Relaxed structures from a DFT study of interstitial H in amorphous In-Ga-Zn oxide (In:Ga:Zn = 1:1:4)

They can include metastable forms and reference structures, such as a clean host or a free molecule. Learned potentials proposed many of the starting structures, and made any amorphous part.

A periodic cell (Ga12HIn12O84Zn48, charge -1), relaxed in r2SCAN:
157
Lattice="12.4919 0 0 0 12.4919 0 0 0 12.4919" pbc="T T T"
Ga 2.54 1.954 0.128
Zn 0.629 7.046 0.092
O 2.903 4.708 0.163
Zn 5.31 10.888 0.178
O 2.025 0.182 0.325
O 9.618 5.952 0.318
O 5.689 0.301 0.438
In 7.425 6.34 0.384
Zn 3.825 6.463 0.412
O 5.401 7.511 0.365
O 6.399 4.559 0.485
O 11.315 0.912 0.823
O 8.534 2.199 0.862
O 9.615 9.046 0.962
H 3.213 9.714 0.952
O 8.473 11.833 1.05
Zn 11.564 9.671 1.404
Zn 2.724 11.146 1.457
Zn 0.432 0.27 1.58
Ga 7.332 3.372 1.567
O 3.268 2.421 1.788
Ga 3.054 4.244 1.929
O 0.723 10.835 1.894
In 9.661 0.82 2.044
Zn 4.945 1.165 1.992
O 0.243 6.722 2.013
O 5.687 10.313 2.036
Zn 10.148 5.28 2.06
Zn 5.531 8.382 2.097
O 7.304 7.394 2.178
O 3.779 5.963 2.376
Ga 8.875 8.327 2.501
Zn 7.431 11.137 2.49
O 6.036 2.61 2.65
O 8.324 4.506 2.639
O 3.573 12.411 2.777
O 9.759 6.885 3.135
O 0.728 1.464 3.162
O 1.744 4.409 3.224
In 1.901 6.642 3.217
O 10.674 11.852 3.154
O 11.528 9.159 3.327
Zn 0.134 3.292 3.51
O 11.011 4.288 3.53
Ga 0.734 9.905 3.519
Zn 11.569 7.206 3.581
O 2.078 8.701 3.56
O 8.36 9.746 3.569
Zn 4.905 11.3 3.629
Zn 2.648 1.41 3.711
Zn 7.682 5.997 3.713
O 9.027 1.702 3.843
O 6.591 12.342 3.79
O 5.043 8.288 4.026
Zn 12.096 0.173 4.123
Zn 9.241 3.561 4.142
Zn 4.749 6.361 4.163
Zn 10.135 10.367 4.2
Ga 5.731 3.302 4.344
O 6.052 5.076 4.483
O 3.944 2.869 4.711
Zn 6.79 8.973 4.718
Ga 7.658 0.899 4.836
O 0.638 11.082 4.882
O 2.943 6.27 5.021
O 7.678 7.362 5.033
Zn 3.414 8.918 4.961
Zn 2.45 4.23 5.152
O 3.93 10.825 5.285
O 6.91 2.469 5.513
O 0.435 3.664 5.533
O 11.72 6.916 5.518
O 2.271 1.045 5.726
O 9.114 4.787 5.746
O 11.678 0.679 5.904
Zn 2.209 11.606 5.926
In 11.225 4.867 5.951
O 8.686 0.041 6.141
O 10.394 9.947 6.115
O 6.757 10.19 6.16
Zn 3.933 1.768 6.381
Zn 0.625 1.912 6.37
Ga 10.964 8.207 6.637
O 2.531 8.439 6.605
Ga 5.227 11.033 6.635
Zn 11.854 11.227 6.691
O 5.322 0.375 6.758
In 7.925 6.423 6.753
Zn 8.508 10.695 6.809
Ga 10.116 0.944 6.884
Zn 8.098 3.374 6.933
Ga 2.781 6.606 6.925
O 2.766 4.659 7.042
O 10.081 2.743 7.179
O 9.597 7.421 7.554
O 1.139 11.207 7.562
O 6.883 4.828 7.674
Zn 4.854 4.584 7.893
O 4.4 6.561 7.853
O 4.551 2.603 8.115
O 11.934 4.945 8.052
O 12.042 8.55 8.122
O 4.527 10.15 8.086
Ga 5.989 1.35 8.196
Zn 1.292 4.142 8.158
In 1.564 9.221 8.245
O 10.851 12.315 8.188
O 7.662 1.992 8.296
O 0.564 2.205 8.336
Zn 5.218 8.325 8.35
O 7.066 7.582 8.44
Zn 11.281 3.119 8.655
O 1.736 6.956 8.7
O 8.373 10.405 8.722
Zn 0.735 0.24 8.793
In 12.143 6.7 9.256
In 8.901 8.441 9.358
Zn 4.036 11.458 9.398
O 5.713 0.053 9.526
O 2.656 0.427 9.501
Zn 3.064 2.39 9.549
In 7.044 5.765 9.636
Zn 9.882 11.611 9.636
O 2.359 4.279 9.789
In 3.359 6.271 9.941
Zn 7.223 11.406 9.966
O 5.138 5.066 10.128
In 8.468 2.437 10.188
O 8.615 4.549 10.198
O 4.427 8.146 10.167
O 1.467 9.863 10.248
O 10.322 7.144 10.251
O 10.603 2.781 10.429
O 12.461 12.154 10.604
O 8.613 0.274 10.671
O 10.094 10.023 10.771
Zn 12.084 10.074 10.872
O 7.599 7.343 11.037
Zn 1.977 11.783 11.05
Zn 10.231 5.17 11.064
Zn 5.221 0.958 11.172
O 6.653 2.319 11.185
O 12.314 5.668 11.201
Zn 5.99 8.507 11.246
Zn 3.013 9.08 11.299
O 3.873 10.877 11.29
In 11.803 1.463 11.44
O 3.869 2.31 11.389
Zn 5.322 3.742 11.546
Zn 1.314 4.442 11.45
O 6.889 10.23 11.522
O 2.414 7.261 11.775
O 0.951 2.627 11.992
Zn 10.349 7.747 12.121
Zn 8.788 10.411 12.248
O 12.1 8.7 12.312
Zn 7.585 0.756 12.405

A periodic cell (Ga12HIn12O84Zn48, charge -1), relaxed in HSE06:
157
Lattice="12.4919 0 0 0 12.4919 0 0 0 12.4919" pbc="T T T"
Ga 2.535 1.976 0.12
Zn 0.633 7.059 0.087
O 2.856 4.731 0.174
Zn 5.3 10.884 0.19
O 2.026 0.206 0.332
O 9.598 5.977 0.312
O 5.682 0.299 0.432
In 7.411 6.346 0.385
Zn 3.806 6.478 0.416
O 5.396 7.511 0.375
O 6.421 4.559 0.481
O 11.315 0.927 0.825
O 8.532 2.19 0.879
O 9.61 9.055 0.96
H 3.296 9.76 1.018
O 8.479 11.836 1.063
Zn 11.568 9.667 1.404
Zn 2.72 11.181 1.48
Zn 0.43 0.284 1.584
Ga 7.338 3.371 1.572
O 3.262 2.446 1.774
Ga 3.03 4.26 1.926
O 0.728 10.845 1.899
In 9.666 0.818 2.043
Zn 4.933 1.186 1.971
Zn 10.127 5.284 2.05
O 0.275 6.738 2.02
Zn 5.53 8.397 2.103
O 5.701 10.321 2.054
O 7.304 7.392 2.171
O 3.764 5.968 2.374
Ga 8.873 8.323 2.488
Zn 7.441 11.133 2.506
O 6.038 2.611 2.644
O 8.324 4.502 2.645
O 3.587 12.443 2.796
O 9.762 6.892 3.121
O 0.721 1.468 3.173
O 1.745 4.421 3.236
In 1.914 6.655 3.224
O 10.677 11.864 3.158
O 11.538 9.163 3.319
Zn 0.135 3.307 3.507
O 11.014 4.294 3.502
Ga 0.736 9.912 3.517
Zn 11.567 7.21 3.566
O 2.069 8.703 3.58
O 8.372 9.729 3.568
Zn 4.918 11.328 3.638
Zn 2.641 1.422 3.721
Zn 7.663 5.994 3.702
O 9.043 1.701 3.837
O 6.615 12.341 3.806
O 5.049 8.281 4.035
Zn 12.094 0.175 4.138
Zn 9.268 3.562 4.136
Zn 4.741 6.359 4.165
Zn 10.143 10.363 4.189
Ga 5.734 3.295 4.337
O 6.039 5.067 4.461
O 3.95 2.871 4.717
Zn 6.805 8.951 4.728
Ga 7.679 0.906 4.832
O 0.64 11.083 4.879
O 2.938 6.278 5.025
O 7.672 7.331 5.045
Zn 3.418 8.922 4.966
Zn 2.45 4.238 5.153
O 3.934 10.828 5.291
O 6.919 2.468 5.501
O 0.414 3.671 5.535
O 11.714 6.918 5.508
O 2.268 1.053 5.734
O 9.148 4.774 5.762
O 11.678 0.674 5.92
Zn 2.205 11.614 5.923
In 11.239 4.887 5.955
O 8.688 0.042 6.143
O 10.401 9.939 6.107
O 6.759 10.19 6.149
Zn 3.94 1.762 6.376
Zn 0.617 1.919 6.369
Ga 10.961 8.205 6.626
O 2.554 8.436 6.626
Ga 5.234 11.027 6.634
Zn 11.853 11.226 6.697
O 5.313 0.366 6.775
In 7.949 6.402 6.753
Zn 8.503 10.699 6.811
Ga 10.117 0.926 6.896
Zn 8.099 3.357 6.94
Ga 2.782 6.602 6.93
O 2.748 4.665 7.037
O 10.06 2.712 7.204
O 9.592 7.429 7.54
O 1.14 11.198 7.561
O 6.899 4.829 7.67
Zn 4.87 4.579 7.899
O 4.397 6.543 7.854
O 4.549 2.602 8.116
O 11.923 4.946 8.055
O 12.046 8.521 8.106
O 4.565 10.148 8.093
Ga 5.974 1.341 8.207
Zn 1.286 4.148 8.16
In 1.542 9.21 8.227
O 10.835 12.285 8.188
O 7.637 1.989 8.311
O 0.57 2.205 8.333
Zn 5.226 8.307 8.346
O 7.08 7.556 8.44
Zn 11.28 3.104 8.651
O 1.731 6.947 8.698
O 8.359 10.384 8.725
Zn 0.757 0.234 8.802
In 12.143 6.693 9.252
In 8.893 8.432 9.335
Zn 4.04 11.448 9.403
O 5.703 0.054 9.539
O 2.663 0.425 9.512
Zn 3.07 2.394 9.554
In 7.056 5.75 9.631
Zn 9.855 11.6 9.635
O 2.36 4.289 9.788
In 3.361 6.263 9.925
Zn 7.204 11.389 9.973
O 5.15 5.071 10.123
In 8.468 2.418 10.181
O 8.621 4.531 10.179
O 10.318 7.16 10.23
O 4.437 8.12 10.158
O 1.458 9.854 10.215
O 10.588 2.707 10.407
O 12.474 12.159 10.614
O 8.588 0.254 10.673
O 10.09 10.019 10.772
Zn 12.084 10.08 10.865
O 7.591 7.315 11.035
Zn 10.195 5.218 11.06
Zn 1.986 11.791 11.063
Zn 5.223 0.974 11.178
O 6.67 2.317 11.19
O 12.301 5.683 11.189
Zn 5.991 8.484 11.249
Zn 3.006 9.067 11.238
O 3.852 10.859 11.292
In 11.805 1.454 11.446
O 3.873 2.326 11.391
Zn 1.297 4.446 11.439
Zn 5.352 3.745 11.534
O 6.873 10.217 11.529
O 2.417 7.263 11.756
O 0.945 2.626 11.973
Zn 10.335 7.78 12.098
Zn 8.775 10.417 12.248
O 12.098 8.707 12.308
Zn 7.587 0.752 12.417

A periodic cell (Ga12HIn12O84Zn48, charge -1), relaxed in r2SCAN:
157
Lattice="12.4919 0 0 0 12.4919 0 0 0 12.4919" pbc="T T T"
Ga 2.52 2.08 0.094
Zn 0.594 6.98 0.103
O 1.951 0.333 0.238
O 2.887 4.662 0.185
Zn 5.435 10.83 0.242
H 11.362 11.108 0.205
O 9.617 5.857 0.306
O 5.69 0.268 0.427
In 7.449 6.308 0.373
Zn 3.833 6.398 0.407
O 5.367 7.499 0.38
O 6.406 4.533 0.482
O 8.514 2.163 0.832
O 9.471 8.919 0.858
O 11.395 1.252 0.964
O 8.475 11.804 1.032
Zn 11.433 9.844 1.223
Zn 2.847 11.395 1.35
Zn 0.396 0.24 1.569
Ga 7.356 3.36 1.565
O 3.301 2.42 1.768
O 1.043 10.924 1.915
In 9.68 0.814 2.01
Zn 4.992 1.196 1.97
Ga 3.079 4.229 1.96
O 0.257 6.611 2.011
Zn 10.18 5.254 2.068
Zn 5.527 8.307 2.131
O 5.7 10.245 2.107
O 7.281 7.308 2.195
O 3.8 5.938 2.393
Ga 8.853 8.271 2.456
Zn 7.466 11.108 2.5
O 8.356 4.472 2.648
O 6.069 2.61 2.665
O 3.678 12.455 2.784
O 9.785 6.873 3.114
O 11.577 9.217 3.1
O 10.729 11.877 3.119
O 0.78 1.451 3.186
In 1.905 6.606 3.222
O 1.771 4.379 3.253
Ga 0.795 9.911 3.41
Zn 0.15 3.258 3.51
Zn 11.591 7.283 3.485
O 2.115 8.668 3.495
O 8.402 9.704 3.536
O 11.04 4.28 3.572
Zn 4.943 11.288 3.644
Zn 2.681 1.412 3.706
Zn 7.684 5.947 3.716
O 9.046 1.691 3.818
O 6.633 12.316 3.795
Zn 12.15 0.159 4.121
O 5.047 8.243 4.057
Zn 10.195 10.344 4.103
Zn 9.27 3.537 4.158
Zn 4.754 6.322 4.196
Ga 5.749 3.273 4.364
O 6.063 5.046 4.518
O 3.956 2.856 4.722
Zn 6.815 8.927 4.684
Ga 7.703 0.885 4.818
O 0.628 11 4.866
O 2.939 6.286 5.039
O 7.704 7.324 5.02
Zn 3.396 8.883 4.953
Zn 2.461 4.229 5.171
O 3.932 10.796 5.264
O 11.743 6.963 5.437
O 6.91 2.416 5.531
O 0.462 3.668 5.551
O 2.279 1.014 5.724
O 9.139 4.754 5.765
O 11.71 0.665 5.9
In 11.26 4.916 5.876
Zn 2.2 11.573 5.888
O 10.408 9.935 6.031
O 8.717 0.019 6.12
O 6.781 10.179 6.092
Zn 3.917 1.771 6.388
Zn 0.647 1.908 6.366
Ga 10.964 8.207 6.587
O 2.519 8.472 6.625
Ga 5.258 10.991 6.576
Zn 11.882 11.183 6.639
In 7.934 6.395 6.746
Zn 8.539 10.666 6.747
O 5.213 0.321 6.864
Ga 10.144 0.903 6.88
Zn 8.095 3.336 6.948
Ga 2.771 6.639 6.937
O 2.792 4.678 7.051
O 10.042 2.678 7.237
O 9.589 7.443 7.505
O 1.165 11.216 7.564
O 6.868 4.809 7.66
Zn 4.837 4.591 7.894
O 4.388 6.591 7.872
O 11.924 4.96 8.004
O 4.514 2.595 8.132
Zn 1.277 4.175 8.129
O 12.016 8.549 8.089
O 4.563 10.17 8.08
O 10.885 12.25 8.165
Ga 5.942 1.34 8.253
O 7.617 1.947 8.299
O 0.583 2.215 8.331
In 1.516 9.228 8.283
O 7.065 7.578 8.43
Zn 5.224 8.333 8.38
Zn 11.287 3.135 8.641
O 1.709 6.985 8.707
O 8.322 10.415 8.654
Zn 0.602 0.235 8.777
Zn 3.881 11.669 8.971
In 12.092 6.708 9.244
In 8.905 8.454 9.328
O 2.613 0.418 9.541
O 5.605 0.008 9.569
Zn 3.014 2.433 9.553
In 7.051 5.757 9.622
Zn 9.856 11.565 9.591
O 2.352 4.322 9.759
In 3.356 6.29 9.924
Zn 7.173 11.383 9.912
O 5.133 5.082 10.12
In 8.469 2.4 10.165
O 8.58 4.506 10.182
O 10.246 7.061 10.202
O 4.373 8.213 10.178
O 1.469 9.935 10.292
O 10.595 2.792 10.422
O 8.588 0.232 10.634
O 12.407 12.226 10.58
O 10.008 9.937 10.68
Zn 10.224 5.078 11.044
O 7.552 7.311 11.039
O 6.641 2.282 11.147
Zn 12 10.204 11.119
Zn 1.92 11.778 11.071
Zn 5.182 0.955 11.196
O 12.272 5.653 11.158
Zn 5.959 8.47 11.261
Zn 2.907 9.003 11.325
O 3.873 2.342 11.352
Zn 1.312 4.519 11.419
In 11.806 1.51 11.493
Zn 5.359 3.737 11.512
O 6.847 10.217 11.482
O 2.395 7.175 11.776
O 0.955 2.709 11.883
Zn 10.332 7.658 12.077
Zn 8.787 10.381 12.207
O 3.559 10.583 12.22
O 12.069 8.569 12.28
Zn 7.584 0.72 12.373

A periodic cell (Ga12HIn12O84Zn48, charge -1), relaxed in HSE06:
157
Lattice="12.4919 0 0 0 12.4919 0 0 0 12.4919" pbc="T T T"
Ga 2.514 2.089 0.085
Zn 0.601 6.989 0.1
O 1.951 0.345 0.236
O 2.853 4.678 0.193
Zn 5.434 10.839 0.247
H 11.362 11.115 0.201
O 9.6 5.865 0.304
O 5.693 0.275 0.419
In 7.438 6.303 0.382
Zn 3.817 6.411 0.414
O 5.363 7.498 0.395
O 6.422 4.527 0.486
O 11.383 1.244 0.949
O 8.513 2.156 0.853
O 9.464 8.919 0.857
O 8.479 11.804 1.046
Zn 11.434 9.828 1.219
Zn 2.836 11.405 1.347
Zn 0.394 0.251 1.564
Ga 7.359 3.353 1.575
O 3.289 2.437 1.755
Zn 4.974 1.214 1.946
O 1.04 10.93 1.92
In 9.685 0.809 2.009
Ga 3.054 4.239 1.955
O 0.289 6.63 2.021
Zn 10.157 5.253 2.068
Zn 5.534 8.317 2.139
O 5.699 10.252 2.111
O 7.285 7.303 2.193
O 3.784 5.94 2.393
Ga 8.853 8.264 2.448
Zn 7.467 11.101 2.513
O 6.067 2.603 2.663
O 8.353 4.465 2.659
O 3.678 12.469 2.779
O 9.79 6.878 3.105
O 11.584 9.219 3.099
O 10.727 11.885 3.124
O 0.767 1.454 3.189
In 1.919 6.618 3.229
O 1.771 4.391 3.262
Ga 0.795 9.917 3.408
Zn 0.155 3.272 3.512
Zn 11.592 7.286 3.475
O 2.107 8.673 3.511
O 8.408 9.688 3.533
O 11.041 4.285 3.566
Zn 4.945 11.314 3.643
Zn 2.669 1.411 3.706
Zn 7.662 5.939 3.714
O 9.053 1.688 3.811
O 6.647 12.306 3.814
Zn 12.146 0.158 4.131
O 5.052 8.239 4.064
Zn 10.201 10.339 4.096
Zn 9.288 3.534 4.159
Zn 4.745 6.322 4.198
Ga 5.746 3.263 4.358
O 6.044 5.033 4.497
O 3.957 2.854 4.726
Zn 6.829 8.907 4.698
Ga 7.716 0.889 4.814
O 0.629 11.002 4.863
O 2.934 6.296 5.043
O 7.691 7.294 5.036
Zn 3.396 8.885 4.959
Zn 2.461 4.237 5.174
O 3.935 10.799 5.263
O 11.737 6.963 5.434
O 6.911 2.412 5.521
O 0.451 3.677 5.554
O 2.276 1.016 5.724
O 9.166 4.749 5.78
O 11.708 0.664 5.909
In 11.27 4.931 5.873
Zn 2.194 11.576 5.888
O 10.418 9.93 6.027
O 8.718 0.023 6.121
O 6.783 10.179 6.086
Zn 3.919 1.765 6.384
Zn 0.641 1.914 6.36
Ga 10.97 8.208 6.583
O 2.529 8.47 6.643
Ga 5.259 10.981 6.571
Zn 11.882 11.186 6.644
In 7.961 6.385 6.756
Zn 8.535 10.674 6.751
O 5.19 0.306 6.889
Ga 10.145 0.893 6.886
Ga 2.773 6.64 6.945
Zn 8.093 3.329 6.953
O 2.783 4.69 7.049
O 10.027 2.656 7.25
O 9.587 7.461 7.495
O 1.166 11.205 7.565
O 6.882 4.82 7.66
Zn 4.848 4.595 7.904
O 4.386 6.585 7.879
O 11.918 4.964 8.004
O 4.517 2.597 8.129
Zn 1.275 4.183 8.13
O 12.026 8.524 8.082
O 4.583 10.166 8.078
O 10.874 12.233 8.161
Ga 5.935 1.338 8.255
O 7.602 1.948 8.306
O 0.587 2.217 8.322
In 1.505 9.22 8.28
O 7.084 7.564 8.444
Zn 5.233 8.322 8.386
Zn 11.285 3.126 8.633
O 1.708 6.982 8.712
O 8.317 10.404 8.657
Zn 0.621 0.234 8.781
Zn 3.905 11.678 8.958
In 12.095 6.7 9.242
In 8.911 8.456 9.312
O 2.624 0.413 9.543
O 5.611 0.017 9.576
Zn 3.026 2.438 9.556
In 7.062 5.75 9.623
Zn 9.841 11.563 9.59
O 2.358 4.332 9.756
In 3.357 6.293 9.918
Zn 7.167 11.373 9.922
O 5.143 5.093 10.119
In 8.47 2.392 10.154
O 8.586 4.494 10.16
O 10.244 7.068 10.183
O 4.384 8.2 10.18
O 1.475 9.933 10.276
O 10.584 2.743 10.404
O 8.575 0.225 10.634
O 12.412 12.235 10.578
O 10.003 9.932 10.674
Zn 10.198 5.107 11.042
O 6.659 2.289 11.149
O 12.265 5.661 11.149
O 7.546 7.28 11.051
Zn 11.997 10.202 11.115
Zn 1.92 11.784 11.07
Zn 5.194 0.976 11.197
Zn 5.967 8.45 11.272
Zn 2.915 9.009 11.307
O 3.876 2.355 11.356
Zn 1.302 4.513 11.405
In 11.805 1.507 11.49
Zn 5.381 3.743 11.503
O 6.839 10.207 11.488
O 2.402 7.179 11.764
O 0.949 2.703 11.869
Zn 10.319 7.671 12.062
Zn 8.784 10.383 12.211
O 3.557 10.583 12.225
O 12.062 8.564 12.273
Zn 7.595 0.721 12.382
